Relaxed surfaces of NZr2 (P-3m1)

Miller indices refer to the conventional cell with roughly a = 3.3 Å, c = 5.3 Å. A slab's termination, or an adsorbate's site, needn't be the most stable one. Unless it was free, the lattice is the bulk crystal's, which may come from another functional.

A (0001) slab (2 N and 4 Zr atoms, net moment 1.5 μB), relaxed in RPBE:
6
Lattice="3.3081 0 0 -1.6541 2.8649 0 0 0 22.8339" pbc="T T F"
Zr 1.654 0.955 7.541
N 0 0 8.787
Zr 0 1.91 10.032
Zr 1.654 0.955 12.802
N 0 0 14.047
Zr 0 1.91 15.293

A (0001) slab with Cl added as an adsorbate (1 Cl, 6 N and 12 Zr atoms, net moment 3.7 μB), relaxed in RPBE with the first 9 atoms held:
19
Lattice="0 5.7299 0 -4.9622 2.8649 0 0 0 22.8339" pbc="T T F"
Zr -1.654 0.955 6.291
Zr -3.308 3.82 6.291
Zr 0 3.82 6.291
N 0 0 7.537
N -1.654 2.865 7.537
N -3.308 5.73 7.537
Zr -3.308 1.91 8.782
Zr 0 1.91 8.782
Zr -1.654 4.775 8.782
Zr -1.647 0.96 11.543
Zr -3.301 3.824 11.543
Zr -4.954 6.69 11.56
N -1.63 2.879 12.803
N -3.316 5.742 12.802
N -4.955 8.582 12.802
Zr -3.284 1.924 14.028
Zr -4.954 4.761 14.028
Zr -1.662 4.789 14.028
Cl -4.954 6.69 15.91

A (0001) slab with Cl added as an adsorbate (1 Cl, 6 N and 12 Zr atoms, net moment 4.1 μB), relaxed in RPBE with the first 9 atoms held:
19
Lattice="0 5.7299 0 -4.9622 2.8649 0 0 0 22.8339" pbc="T T F"
Zr -1.654 0.955 6.291
Zr -3.308 3.82 6.291
Zr 0 3.82 6.291
N 0 0 7.537
N -1.654 2.865 7.537
N -3.308 5.73 7.537
Zr -3.308 1.91 8.782
Zr 0 1.91 8.782
Zr -1.654 4.775 8.782
Zr -1.657 1.058 11.541
Zr -3.305 3.923 11.541
Zr 0 3.917 11.543
N 0 0.101 12.786
N -1.654 2.964 12.78
N -3.308 5.829 12.78
Zr -3.31 2.009 14.047
Zr 0 2.003 14.049
Zr -1.652 4.874 14.047
Cl 0 0.097 15.961
